Relaxed structures from a DFT study of Si on Ga's site in free-standing monolayer GaSe

They can include metastable forms and reference structures, such as a clean host or a free molecule. Learned potentials proposed many of the starting structures, and made any amorphous part.

A slab (Ga71Se72Si, charge +1), relaxed in HSE06:
144
Lattice="22.6561 0 0 -11.328 19.6207 0 0 0 21" pbc="T T F"
Se 3.793 2.189 8.091
Se 7.559 2.18 8.134
Se 11.328 2.179 8.137
Se 15.097 2.18 8.135
Se 18.863 2.189 8.091
Se -1.89 5.458 8.116
Se 1.89 5.458 8.116
Se 5.669 5.455 8.134
Se 9.442 5.45 8.137
Se 13.215 5.45 8.137
Se 16.988 5.455 8.134
Se -3.777 8.721 8.14
Se 0 8.722 8.134
Se 3.778 8.721 8.141
Se 7.552 8.72 8.138
Se 11.328 8.718 8.139
Se 15.104 8.72 8.138
Se -5.663 11.988 8.142
Se -1.888 11.99 8.139
Se 1.888 11.99 8.14
Se 5.664 11.988 8.142
Se 9.437 11.983 8.137
Se 13.219 11.983 8.137
Se 11.328 15.24 8.093
Se -7.545 15.253 8.118
Se -3.774 15.258 8.136
Se 0 15.259 8.14
Se 3.774 15.258 8.136
Se 7.546 15.254 8.119
Se -5.656 18.527 8.117
Se -1.886 18.53 8.141
Se 1.887 18.53 8.141
Se 5.656 18.527 8.117
Se 0 2.17 8.174
Se -9.447 18.534 8.175
Se 9.448 18.534 8.175
Ga 3.809 0.023 9.248
Ga 18.848 0.023 9.249
Ga 1.924 3.286 9.247
Ga 20.732 3.286 9.247
Ga 13.212 16.31 9.25
Ga 0 -0.001 9.283
Ga 7.557 0.001 9.287
Ga 11.328 0.003 9.295
Ga 15.099 0.001 9.287
Ga 5.677 3.277 9.277
Ga 9.447 3.273 9.292
Ga 13.21 3.273 9.292
Ga 16.98 3.277 9.277
Ga 0 6.544 9.276
Ga 3.78 6.543 9.286
Ga 7.559 6.543 9.292
Ga 11.328 6.539 9.294
Ga 15.097 6.543 9.292
Ga 18.876 6.543 9.286
Ga -1.888 9.812 9.293
Ga 1.888 9.812 9.293
Ga 5.667 9.808 9.296
Ga 9.441 9.802 9.294
Ga 13.216 9.802 9.294
Ga 16.989 9.808 9.296
Ga -3.774 13.078 9.294
Ga 0 13.08 9.295
Ga 3.774 13.078 9.294
Ga 7.551 13.074 9.289
Ga 11.328 13.065 9.28
Ga 15.105 13.074 9.289
Ga -5.66 16.348 9.279
Ga -1.886 16.349 9.293
Ga 1.886 16.349 9.294
Ga 5.66 16.348 9.279
Ga 9.444 16.311 9.25
Si 0 -0.001 11.735
Ga 7.551 0.003 11.746
Ga 15.106 0.003 11.746
Ga 3.823 0.055 11.696
Ga 18.834 0.055 11.696
Ga 1.959 3.281 11.695
Ga 5.685 3.281 11.737
Ga 9.447 3.273 11.749
Ga 13.209 3.273 11.749
Ga 16.972 3.281 11.737
Ga 20.698 3.281 11.695
Ga 0 6.536 11.732
Ga 3.779 6.535 11.745
Ga 7.559 6.544 11.749
Ga 15.097 6.544 11.749
Ga 18.877 6.535 11.745
Ga -1.888 9.809 11.749
Ga 1.888 9.809 11.749
Ga 7.557 13.079 11.749
Ga 11.328 13.057 11.741
Ga 15.1 13.079 11.748
Ga -1.888 16.35 11.75
Ga 9.465 16.282 11.698
Ga 13.192 16.282 11.698
Ga -5.667 16.351 11.735
Ga 5.667 16.351 11.735
Ga 11.328 0.003 11.752
Ga 11.328 6.539 11.752
Ga 5.667 9.807 11.754
Ga 9.44 9.801 11.751
Ga 13.216 9.801 11.751
Ga 16.989 9.807 11.753
Ga -3.776 13.08 11.75
Ga 0 13.08 11.752
Ga 3.777 13.08 11.751
Ga 1.889 16.35 11.75
Se 0 2.082 12.776
Se -9.524 18.579 12.776
Se 9.524 18.579 12.776
Se 3.786 2.186 12.906
Se 7.552 2.18 12.899
Se 11.328 2.18 12.908
Se 15.104 2.18 12.899
Se 18.87 2.186 12.906
Se -1.875 5.419 12.892
Se 1.875 5.419 12.892
Se 5.665 5.449 12.899
Se 9.44 5.449 12.906
Se 13.216 5.449 12.906
Se 16.991 5.449 12.899
Se -3.773 8.711 12.902
Se 0 8.705 12.898
Se 3.773 8.711 12.902
Se 7.553 8.719 12.909
Se 11.328 8.719 12.908
Se 15.104 8.719 12.909
Se -5.669 11.996 12.904
Se -1.889 11.988 12.905
Se 1.89 11.988 12.906
Se 5.669 11.996 12.904
Se 9.441 11.989 12.902
Se 13.215 11.989 12.902
Se 11.328 15.248 12.909
Se -7.571 15.285 12.895
Se -3.788 15.267 12.9
Se 0 15.262 12.906
Se 3.788 15.267 12.9
Se 7.572 15.286 12.896
Se -5.696 18.534 12.894
Se -1.896 18.532 12.903
Se 1.896 18.532 12.903
Se 5.696 18.534 12.895

A slab (Ga71Se72Si, net moment 1 μB), relaxed in HSE06:
144
Lattice="22.6561 0 0 -11.328 19.6207 0 0 0 21" pbc="T T F"
Se 9.39 18.502 8.024
Se 18.875 2.203 8.124
Se 7.55 15.247 8.134
Se 11.345 15.245 8.125
Se 5.651 18.536 8.134
Se -0.007 2.17 8.189
Se 3.769 2.176 8.194
Se 7.541 2.179 8.201
Se 11.319 2.181 8.182
Se 15.095 2.186 8.157
Se 1.887 5.434 8.2
Se 5.657 5.441 8.2
Se 9.432 5.446 8.186
Se -1.882 5.467 8.16
Se 13.211 5.452 8.169
Se 16.992 5.462 8.156
Se -3.768 8.73 8.164
Se 0.01 8.724 8.179
Se 3.778 8.714 8.189
Se 7.548 8.712 8.182
Se 11.327 8.715 8.169
Se 15.108 8.723 8.162
Se -5.652 11.993 8.164
Se -1.878 11.996 8.174
Se 1.896 11.992 8.176
Se 5.668 11.985 8.174
Se 9.44 11.98 8.157
Se 13.226 11.984 8.156
Se -7.535 15.257 8.16
Se -3.768 15.267 8.179
Se 0.006 15.266 8.176
Se 3.777 15.261 8.157
Se -9.452 18.529 8.189
Se -5.679 18.538 8.201
Se -1.892 18.536 8.189
Se 1.885 18.537 8.174
Ga 18.896 0 9.234
Ga 9.448 16.365 9.234
Ga 11.329 0.002 9.336
Ga 15.11 0.005 9.311
Ga 9.434 3.268 9.343
Ga 13.212 3.273 9.322
Ga 16.988 3.277 9.296
Ga 20.755 3.282 9.296
Ga -3.774 6.549 9.313
Ga 0.004 6.543 9.332
Ga 3.769 6.535 9.349
Ga 7.547 6.536 9.343
Ga 11.325 6.539 9.328
Ga 15.103 6.544 9.315
Ga -5.659 9.813 9.316
Ga -1.881 9.815 9.325
Ga 1.894 9.815 9.335
Ga 5.666 9.81 9.335
Ga 9.44 9.806 9.322
Ga 13.219 9.808 9.315
Ga -7.543 13.078 9.313
Ga -3.768 13.084 9.325
Ga 0.01 13.086 9.329
Ga 3.784 13.087 9.322
Ga 7.56 13.083 9.311
Ga 11.332 13.073 9.296
Ga 13.22 16.334 9.297
Ga -5.66 16.353 9.332
Ga -1.881 16.354 9.335
Ga 1.898 16.354 9.322
Ga 5.672 16.355 9.289
Ga -3.784 19.617 9.349
Ga 11.254 19.578 9.296
Ga 3.743 0.006 9.356
Ga 1.876 3.238 9.356
Ga 5.652 3.263 9.356
Ga 18.964 0.046 11.689
Si 0.245 0.141 11.714
Ga 20.721 3.312 11.75
Ga 13.229 16.289 11.75
Ga 5.702 16.373 11.744
Ga 9.522 16.4 11.689
Ga 3.76 0.001 11.805
Ga 11.347 0.002 11.792
Ga 15.149 0.011 11.767
Ga 1.881 3.256 11.805
Ga 5.65 3.262 11.815
Ga 9.437 3.268 11.799
Ga 13.216 3.272 11.779
Ga 16.984 3.283 11.752
Ga 3.771 6.543 11.805
Ga 7.549 6.538 11.799
Ga 11.328 6.54 11.784
Ga 15.104 6.545 11.771
Ga -3.777 6.558 11.77
Ga 0.002 6.551 11.788
Ga -5.658 9.814 11.772
Ga -1.88 9.819 11.781
Ga 1.898 9.822 11.791
Ga 5.675 9.826 11.792
Ga 9.442 9.809 11.778
Ga 13.22 9.808 11.771
Ga -7.537 13.071 11.77
Ga -3.765 13.083 11.781
Ga 0.017 13.09 11.785
Ga 3.797 13.099 11.779
Ga 7.584 13.114 11.767
Ga 11.335 13.067 11.752
Ga -5.654 16.347 11.788
Ga -1.872 16.354 11.791
Ga 1.915 16.359 11.779
Ga -3.776 19.614 11.805
Se 9.668 18.662 12.763
Se -0.068 2.199 12.933
Se 11.335 2.182 12.943
Se 15.114 2.188 12.922
Se 18.87 2.187 12.901
Se -1.897 5.468 12.933
Se 9.443 5.452 12.947
Se 13.221 5.453 12.93
Se 16.995 5.455 12.917
Se -3.773 8.73 12.93
Se 0.006 8.732 12.94
Se 3.785 8.735 12.947
Se 7.557 8.725 12.943
Se 11.333 8.724 12.93
Se 15.109 8.723 12.925
Se -5.654 11.988 12.93
Se -1.875 11.998 12.935
Se 1.909 12.008 12.937
Se 5.694 12.023 12.928
Se 9.452 11.995 12.922
Se 13.221 11.99 12.917
Se -7.541 15.244 12.933
Se 11.329 15.249 12.901
Se -3.763 15.26 12.94
Se 0.026 15.27 12.937
Se 3.82 15.286 12.921
Se 7.624 15.332 12.879
Se -9.458 18.463 12.934
Se -1.871 18.531 12.947
Se 1.932 18.54 12.928
Se 5.762 18.557 12.879
Se 3.755 2.168 12.976
Se 7.549 2.177 12.957
Se 5.659 5.449 12.957
Se 1.877 5.455 12.954
Se -5.666 18.519 12.954

A slab (Ga71Se72Si, net moment 1 μB), relaxed in HSE06:
144
Lattice="22.6561 0 0 -11.328 19.6207 0 0 0 21" pbc="T T F"
Se -7.528 15.237 8.032
Se 7.529 15.238 8.032
Se 11.328 15.249 7.997
Se -9.373 18.513 7.966
Se 9.374 18.513 7.968
Se 3.761 2.205 8.102
Se 7.549 2.184 8.092
Se 11.328 2.181 8.092
Se 15.108 2.184 8.092
Se 18.895 2.205 8.103
Se -1.871 5.408 8.141
Se 1.871 5.407 8.141
Se 5.658 5.449 8.096
Se 9.437 5.448 8.089
Se 13.219 5.448 8.089
Se 16.999 5.449 8.096
Se -3.764 8.7 8.095
Se 0 8.699 8.105
Se 3.764 8.7 8.095
Se 7.546 8.713 8.079
Se 11.328 8.712 8.072
Se 15.111 8.713 8.079
Se -5.651 11.974 8.07
Se -1.883 11.979 8.085
Se 1.883 11.979 8.085
Se 5.652 11.974 8.07
Se 9.434 11.979 8.052
Se 13.223 11.979 8.052
Se -3.764 15.255 8.067
Se 0 15.258 8.08
Se 3.765 15.255 8.067
Se -5.644 18.534 8.059
Se -1.883 18.534 8.086
Se 1.884 18.534 8.086
Se 5.644 18.534 8.059
Se 0 2.072 8.176
Ga -9.435 16.352 9.13
Ga 9.435 16.352 9.131
Ga 3.784 0 9.182
Ga 7.556 0.001 9.236
Ga 11.328 0.001 9.244
Ga 15.101 0.001 9.236
Ga 18.873 0 9.182
Ga 5.662 3.273 9.25
Ga 9.439 3.271 9.244
Ga 13.218 3.271 9.244
Ga 7.548 6.539 9.241
Ga 11.328 6.538 9.236
Ga 15.108 6.539 9.241
Ga -5.655 9.8 9.233
Ga -1.884 9.802 9.248
Ga 1.884 9.802 9.248
Ga 5.656 9.8 9.233
Ga 9.439 9.806 9.219
Ga 13.218 9.806 9.219
Ga -7.544 13.072 9.205
Ga -3.772 13.076 9.226
Ga 0 13.077 9.236
Ga 3.773 13.076 9.226
Ga 7.545 13.072 9.205
Ga 11.328 13.081 9.182
Ga -5.66 16.346 9.201
Ga -1.886 16.349 9.232
Ga 1.887 16.349 9.232
Ga 5.661 16.346 9.201
Ga 11.329 19.392 9.212
Ga -1.855 3.222 9.308
Ga 1.855 3.221 9.309
Ga 16.994 3.273 9.25
Ga -3.765 6.523 9.259
Ga 0 6.528 9.282
Ga 3.766 6.523 9.259
Ga 3.776 0.041 11.636
Ga 18.881 0.041 11.637
Si 0.001 0.061 11.643
Ga 11.328 13.081 11.639
Ga 9.479 16.357 11.58
Ga 13.178 16.357 11.579
Ga 7.54 0.005 11.693
Ga 11.328 0.002 11.7
Ga 15.116 0.005 11.693
Ga 5.664 3.28 11.706
Ga 9.439 3.271 11.7
Ga 13.217 3.271 11.7
Ga 16.992 3.28 11.706
Ga -3.774 6.549 11.715
Ga 3.775 6.548 11.715
Ga 7.552 6.544 11.698
Ga 11.328 6.542 11.692
Ga 15.105 6.544 11.698
Ga 0 6.55 11.737
Ga -5.666 9.819 11.69
Ga -1.889 9.818 11.705
Ga 1.889 9.818 11.705
Ga 5.666 9.819 11.69
Ga 9.441 9.814 11.676
Ga 13.215 9.814 11.676
Ga -7.559 13.094 11.662
Ga -3.781 13.088 11.682
Ga 0 13.087 11.692
Ga 3.781 13.088 11.682
Ga 7.559 13.094 11.662
Ga -5.677 16.354 11.656
Ga -1.892 16.354 11.688
Ga 1.893 16.354 11.688
Ga 5.677 16.354 11.657
Ga -1.852 3.275 11.772
Ga 1.853 3.275 11.772
Se -9.538 18.576 12.717
Se 9.539 18.576 12.718
Se 9.441 5.454 12.849
Se 13.215 5.454 12.849
Se 7.557 8.731 12.84
Se 11.328 8.729 12.834
Se 15.099 8.731 12.84
Se -5.677 12.009 12.831
Se -1.894 12.006 12.845
Se 1.894 12.005 12.845
Se 5.678 12.009 12.831
Se 9.448 12.004 12.812
Se 13.209 12.004 12.812
Se -7.587 15.293 12.789
Se -3.793 15.272 12.829
Se 0 15.269 12.842
Se 3.794 15.272 12.829
Se 7.587 15.293 12.789
Se 11.328 15.274 12.777
Se -5.705 18.532 12.818
Se -1.898 18.532 12.845
Se 1.899 18.532 12.845
Se 5.705 18.532 12.818
Se 3.781 2.173 12.858
Se 7.551 2.18 12.854
Se 11.328 2.181 12.854
Se 15.106 2.18 12.854
Se 18.875 2.173 12.858
Se -1.896 5.471 12.89
Se 1.897 5.471 12.89
Se 5.669 5.457 12.862
Se 16.988 5.457 12.862
Se -3.783 8.737 12.855
Se 0 8.741 12.87
Se 3.784 8.737 12.855
Se 0 2.259 13.034

A slab (Ga71Se72Si, charge -1), relaxed in HSE06:
144
Lattice="22.6561 0 0 -11.328 19.6207 0 0 0 21" pbc="T T F"
Se 3.799 2.191 7.746
Se -0.006 2.285 7.661
Se -9.348 18.47 7.665
Se 7.582 2.184 7.814
Se -1.904 5.461 7.841
Se 1.906 5.502 7.789
Se 5.682 5.473 7.814
Se -0.002 8.738 7.844
Se 3.791 8.754 7.844
Se -7.55 15.241 7.844
Se -3.76 15.248 7.846
Se -5.607 18.518 7.786
Se -1.85 18.525 7.842
Se 11.356 2.179 7.868
Se 15.126 2.169 7.904
Se 13.229 5.448 7.886
Se 16.998 5.426 7.899
Se 9.46 5.462 7.853
Se -3.784 8.717 7.877
Se 7.565 8.745 7.869
Se 11.333 8.734 7.887
Se 15.102 8.72 7.893
Se -5.67 11.984 7.878
Se -1.885 11.99 7.866
Se 1.901 12.007 7.88
Se 5.68 12.029 7.893
Se 9.442 12.016 7.907
Se 13.198 12.009 7.901
Se 0.023 15.261 7.879
Se 3.812 15.28 7.929
Se 1.93 18.524 7.891
Se 18.879 2.094 7.99
Se 11.255 15.306 7.994
Se 9.555 18.597 8.002
Se 7.612 15.333 8.055
Se 5.755 18.545 8.054
Ga 1.877 3.279 8.87
Ga 5.669 3.272 8.934
Ga -7.544 19.605 8.87
Ga 0.294 0.167 8.963
Ga -1.853 3.26 8.971
Ga 9.454 3.272 8.993
Ga 13.239 3.263 9.039
Ga -3.77 6.533 9.03
Ga 0.004 6.541 8.97
Ga 11.339 6.547 9.025
Ga 15.116 6.533 9.042
Ga 3.786 6.559 8.969
Ga 7.561 6.551 8.994
Ga -5.662 9.81 9.036
Ga -1.888 9.809 9.014
Ga 1.892 9.816 9.005
Ga 5.671 9.837 9.018
Ga 9.445 9.834 9.04
Ga 13.216 9.825 9.043
Ga -7.554 13.088 9.032
Ga -3.775 13.079 9.015
Ga 0.003 13.081 9.025
Ga -1.879 16.35 9.005
Ga -9.429 16.384 8.978
Ga -5.659 16.353 8.971
Ga -3.753 19.619 8.966
Ga 0.028 19.613 9.016
Ga 15.13 0 9.088
Ga 17.008 3.248 9.081
Ga 3.787 13.095 9.056
Ga 7.565 13.104 9.091
Ga 11.317 13.107 9.084
Ga 1.907 16.352 9.056
Ga 5.676 16.357 9.166
Ga 9.471 16.502 9.278
Ga 7.697 19.572 9.275
Ga 3.741 0.009 11.324
Ga 1.87 3.219 11.324
Si 11.189 19.522 11.345
Ga 7.536 -0.001 11.421
Ga 20.774 3.216 11.429
Ga 5.659 3.267 11.389
Ga 9.438 3.27 11.448
Ga 0.005 6.517 11.426
Ga 3.765 6.521 11.423
Ga 7.551 6.539 11.449
Ga -5.677 16.364 11.427
Ga 13.181 16.38 11.436
Ga 17.004 3.238 11.533
Ga 13.226 3.264 11.495
Ga 11.332 6.543 11.48
Ga 15.115 6.534 11.499
Ga 18.892 6.513 11.487
Ga -5.663 9.809 11.492
Ga -1.891 9.798 11.47
Ga 1.879 9.793 11.462
Ga 5.646 9.797 11.474
Ga 9.44 9.823 11.497
Ga 13.216 9.825 11.5
Ga -3.786 13.081 11.471
Ga -0.014 13.07 11.48
Ga 3.76 13.069 11.515
Ga 7.519 13.059 11.538
Ga 11.307 13.111 11.536
Ga 15.089 13.102 11.488
Ga -1.905 16.35 11.461
Ga 1.871 16.342 11.514
Ga -0.018 19.612 11.471
Ga 3.738 19.604 11.534
Ga 5.637 16.334 11.618
Ga 9.372 16.52 11.773
Ga 7.654 19.478 11.769
Se 0.039 2.046 12.456
Se 3.763 2.172 12.501
Se 1.886 5.398 12.541
Se -9.512 18.629 12.46
Se -5.699 18.552 12.543
Se 7.533 2.182 12.569
Se 11.311 2.179 12.618
Se -1.854 5.407 12.595
Se 5.657 5.432 12.57
Se 9.433 5.446 12.609
Se 13.213 5.452 12.64
Se -3.769 8.706 12.631
Se -0.004 8.69 12.604
Se 3.76 8.683 12.605
Se 7.543 8.706 12.619
Se 11.328 8.717 12.641
Se 15.106 8.721 12.645
Se -5.67 12 12.632
Se -1.904 11.979 12.625
Se 1.86 11.961 12.633
Se -0.038 15.249 12.632
Se -7.565 15.307 12.599
Se -3.8 15.27 12.604
Se -1.924 18.534 12.604
Se 15.088 2.18 12.678
Se 18.913 2.192 12.672
Se 17.001 5.447 12.655
Se 5.626 11.939 12.665
Se 9.433 11.978 12.68
Se 13.219 12.001 12.657
Se 3.713 15.224 12.703
Se 7.492 15.167 12.735
Se 11.356 15.288 12.677
Se 1.825 18.523 12.664
Se 5.549 18.526 12.732
Se 9.016 18.294 13.339

A slab (Ga71Se72Si, charge +1), relaxed in rev-vdW-DF2:
144
Lattice="22.7553 0 0 -11.3777 19.7067 0 0 0 21" pbc="T T F"
Se -0.001 2.179 8.144
Se 3.81 2.199 8.062
Se 7.592 2.19 8.109
Se 11.377 2.189 8.111
Se 15.162 2.19 8.108
Se 18.945 2.2 8.065
Se -1.898 5.484 8.089
Se 1.898 5.483 8.091
Se 5.693 5.48 8.108
Se 9.483 5.475 8.111
Se 13.273 5.475 8.112
Se 17.062 5.48 8.108
Se -3.794 8.76 8.116
Se 0 8.761 8.11
Se 3.794 8.76 8.115
Se 7.585 8.759 8.112
Se 11.378 8.757 8.111
Se 15.171 8.759 8.111
Se -5.688 12.041 8.115
Se -1.896 12.043 8.114
Se 1.896 12.043 8.114
Se 5.688 12.041 8.115
Se 9.478 12.036 8.108
Se 13.277 12.036 8.109
Se -7.578 15.322 8.089
Se -3.79 15.326 8.11
Se 0 15.327 8.114
Se 3.79 15.326 8.11
Se 7.578 15.322 8.09
Se 11.378 15.307 8.064
Se -9.491 18.617 8.147
Se -5.68 18.608 8.09
Se -1.894 18.612 8.115
Se 1.894 18.612 8.115
Se 5.68 18.609 8.089
Se 9.491 18.617 8.145
Ga 3.825 0.023 9.245
Ga 18.93 0.022 9.244
Ga 1.932 3.3 9.244
Ga 20.823 3.302 9.245
Ga 9.486 16.383 9.245
Ga 13.271 16.382 9.246
Ga -0.001 0.002 9.284
Ga 7.59 0.002 9.287
Ga 11.377 0.004 9.296
Ga 15.165 0.002 9.287
Ga 5.701 3.292 9.277
Ga 9.488 3.289 9.293
Ga 13.267 3.289 9.293
Ga 17.052 3.292 9.277
Ga -0.001 6.574 9.279
Ga 3.798 6.573 9.287
Ga 7.592 6.572 9.293
Ga 11.378 6.569 9.294
Ga 15.163 6.573 9.293
Ga 18.959 6.572 9.287
Ga 9.482 9.845 9.293
Ga 13.274 9.845 9.293
Ga -1.896 9.856 9.294
Ga 1.897 9.856 9.294
Ga 5.692 9.852 9.296
Ga 17.063 9.852 9.297
Ga -7.584 13.133 9.287
Ga -3.79 13.136 9.294
Ga 0 13.138 9.296
Ga 3.791 13.136 9.294
Ga 7.584 13.133 9.287
Ga 11.377 13.122 9.277
Ga -5.685 16.42 9.278
Ga -1.894 16.421 9.294
Ga 1.894 16.421 9.294
Ga 5.685 16.421 9.278
Si 0 0 11.742
Ga 7.584 0.004 11.748
Ga 15.172 0.004 11.748
Ga 3.842 0.056 11.695
Ga 18.915 0.054 11.694
Ga 1.967 3.297 11.694
Ga 5.709 3.297 11.739
Ga 17.045 3.297 11.739
Ga 20.788 3.299 11.695
Ga -0.001 6.566 11.736
Ga 3.796 6.566 11.748
Ga 18.96 6.565 11.748
Ga 7.589 13.137 11.748
Ga 11.377 13.113 11.739
Ga 15.166 13.138 11.748
Ga -5.691 16.423 11.736
Ga 5.692 16.424 11.736
Ga 9.505 16.353 11.695
Ga 13.251 16.351 11.695
Ga 11.378 0.004 11.755
Ga 9.488 3.289 11.751
Ga 13.266 3.288 11.751
Ga 7.593 6.573 11.751
Ga 11.378 6.569 11.753
Ga 15.163 6.574 11.751
Ga 9.481 9.845 11.751
Ga 13.274 9.845 11.751
Ga -1.896 9.853 11.752
Ga 1.896 9.853 11.753
Ga 5.692 9.851 11.755
Ga 17.063 9.851 11.755
Ga -3.793 13.138 11.752
Ga 0 13.138 11.755
Ga 3.793 13.138 11.752
Ga -1.896 16.423 11.752
Ga 1.897 16.422 11.752
Se -0.001 2.096 12.803
Se -9.562 18.658 12.801
Se 9.562 18.659 12.801
Se 3.802 2.196 12.932
Se 7.585 2.191 12.927
Se 11.377 2.191 12.937
Se 15.17 2.191 12.928
Se 18.952 2.195 12.93
Se -1.883 5.445 12.923
Se 1.883 5.444 12.92
Se 5.69 5.474 12.927
Se 9.482 5.474 12.935
Se 13.274 5.474 12.935
Se 17.065 5.474 12.928
Se 0 8.745 12.928
Se -3.79 8.75 12.931
Se 3.79 8.751 12.932
Se 7.586 8.758 12.937
Se 11.378 8.759 12.935
Se 15.169 8.758 12.938
Se -5.694 12.049 12.931
Se -1.898 12.042 12.935
Se 1.898 12.042 12.935
Se 5.694 12.049 12.932
Se 9.482 12.042 12.928
Se 13.273 12.042 12.927
Se -3.804 15.334 12.928
Se 0 15.329 12.935
Se 3.805 15.334 12.927
Se 11.378 15.315 12.932
Se -7.603 15.353 12.923
Se 7.604 15.354 12.922
Se -5.72 18.615 12.922
Se -1.904 18.613 12.932
Se 1.905 18.613 12.932
Se 5.721 18.616 12.923

A slab (Ga71Se72Si, net moment 1 μB), relaxed in rev-vdW-DF2:
144
Lattice="22.7553 0 0 -11.3777 19.7067 0 0 0 21" pbc="T T F"
Se 3.811 2.2 8.066
Se 7.593 2.189 8.109
Se 11.378 2.188 8.112
Se 15.162 2.189 8.109
Se 18.945 2.2 8.066
Se -1.897 5.485 8.09
Se 1.897 5.485 8.09
Se 5.693 5.48 8.11
Se 9.483 5.474 8.112
Se 13.273 5.474 8.111
Se 17.062 5.48 8.11
Se -3.793 8.76 8.115
Se 0 8.762 8.111
Se 3.793 8.76 8.115
Se 7.584 8.757 8.111
Se 11.378 8.756 8.111
Se 15.171 8.757 8.111
Se -5.686 12.04 8.114
Se -1.895 12.042 8.113
Se 1.896 12.042 8.113
Se 5.686 12.04 8.114
Se 9.478 12.035 8.107
Se 13.278 12.035 8.107
Se -7.575 15.32 8.088
Se -3.789 15.324 8.11
Se 0 15.326 8.113
Se 3.789 15.324 8.11
Se 7.575 15.32 8.088
Se 11.378 15.306 8.065
Se -9.489 18.616 8.149
Se -5.678 18.606 8.089
Se -1.893 18.61 8.114
Se 1.893 18.61 8.114
Se 5.678 18.606 8.089
Se 9.489 18.616 8.149
Se 0 2.18 8.152
Ga 3.826 0.021 9.246
Ga 18.929 0.021 9.246
Ga 1.932 3.302 9.247
Ga 20.823 3.302 9.247
Ga 9.483 16.382 9.245
Ga 13.273 16.382 9.245
Ga 0 -0.002 9.294
Ga 7.591 0 9.287
Ga 11.378 0.002 9.296
Ga 15.164 0 9.287
Ga 5.702 3.291 9.277
Ga 9.488 3.287 9.292
Ga 13.268 3.287 9.292
Ga 17.053 3.291 9.277
Ga -3.796 6.572 9.288
Ga 0 6.573 9.278
Ga 3.796 6.572 9.288
Ga 7.592 6.571 9.292
Ga 11.378 6.568 9.293
Ga 15.164 6.571 9.292
Ga 9.482 9.845 9.29
Ga 13.274 9.845 9.29
Ga -1.897 9.856 9.293
Ga 1.897 9.855 9.293
Ga 5.691 9.851 9.295
Ga 17.064 9.851 9.296
Ga -7.583 13.132 9.286
Ga -3.79 13.135 9.292
Ga 0 13.137 9.294
Ga 3.79 13.135 9.292
Ga 7.583 13.132 9.286
Ga 11.378 13.121 9.274
Ga -5.685 16.419 9.276
Ga -1.893 16.42 9.292
Ga 1.893 16.42 9.292
Ga 5.685 16.419 9.276
Ga 3.842 0.049 11.698
Ga 18.913 0.049 11.698
Ga 1.965 3.302 11.699
Ga 5.709 3.295 11.74
Ga 17.046 3.295 11.74
Ga 20.791 3.302 11.699
Ga 0 6.566 11.738
Ga 9.482 9.845 11.75
Ga 7.587 13.137 11.749
Ga 11.378 13.113 11.737
Ga 15.168 13.137 11.749
Ga -5.691 16.422 11.736
Ga 5.691 16.422 11.735
Ga 9.499 16.353 11.697
Ga 13.257 16.353 11.697
Si 0 -0.002 11.754
Ga 7.585 0 11.751
Ga 11.378 0.001 11.756
Ga 15.171 0 11.751
Ga 9.488 3.288 11.752
Ga 13.267 3.288 11.752
Ga -3.793 6.567 11.752
Ga 3.793 6.567 11.752
Ga 7.592 6.572 11.751
Ga 11.378 6.568 11.754
Ga 15.163 6.572 11.751
Ga 13.274 9.845 11.75
Ga -1.897 9.853 11.752
Ga 1.897 9.853 11.752
Ga 5.691 9.852 11.756
Ga 17.065 9.852 11.756
Ga -3.792 13.137 11.752
Ga 0 13.137 11.754
Ga 3.792 13.137 11.751
Ga -1.896 16.421 11.752
Ga 1.896 16.421 11.752
Se 0 2.105 12.803
Se -9.553 18.652 12.803
Se 9.553 18.652 12.803
Se 3.803 2.194 12.929
Se 7.586 2.19 12.927
Se 11.378 2.189 12.935
Se 15.169 2.19 12.927
Se 18.952 2.194 12.93
Se -1.883 5.449 12.925
Se 1.883 5.449 12.925
Se 5.691 5.473 12.927
Se 9.482 5.473 12.934
Se 13.274 5.473 12.934
Se 17.065 5.473 12.927
Se 0 8.747 12.926
Se -3.789 8.753 12.932
Se 3.789 8.753 12.932
Se 7.586 8.758 12.934
Se 11.378 8.758 12.933
Se 15.169 8.757 12.935
Se -5.692 12.048 12.931
Se -1.898 12.042 12.933
Se 1.898 12.042 12.933
Se 5.692 12.048 12.931
Se 9.482 12.041 12.925
Se 13.273 12.041 12.925
Se -7.599 15.35 12.923
Se -3.803 15.332 12.926
Se 0 15.328 12.933
Se 3.803 15.332 12.926
Se 7.599 15.349 12.923
Se 11.378 15.314 12.926
Se -5.716 18.611 12.923
Se -1.902 18.61 12.932
Se 1.902 18.61 12.932
Se 5.716 18.611 12.923
